Relaxed crystal structures

NiO2 (P-3m1), no spin, relaxed in r2SCAN+U:
{"group": "P-3m1", "cell": {"a": 2.774, "c": 4.622}, "sites": [["Ni", "1a", 0, 0, 0], ["O", "2d", "1/3", "2/3", 0.2042]]}
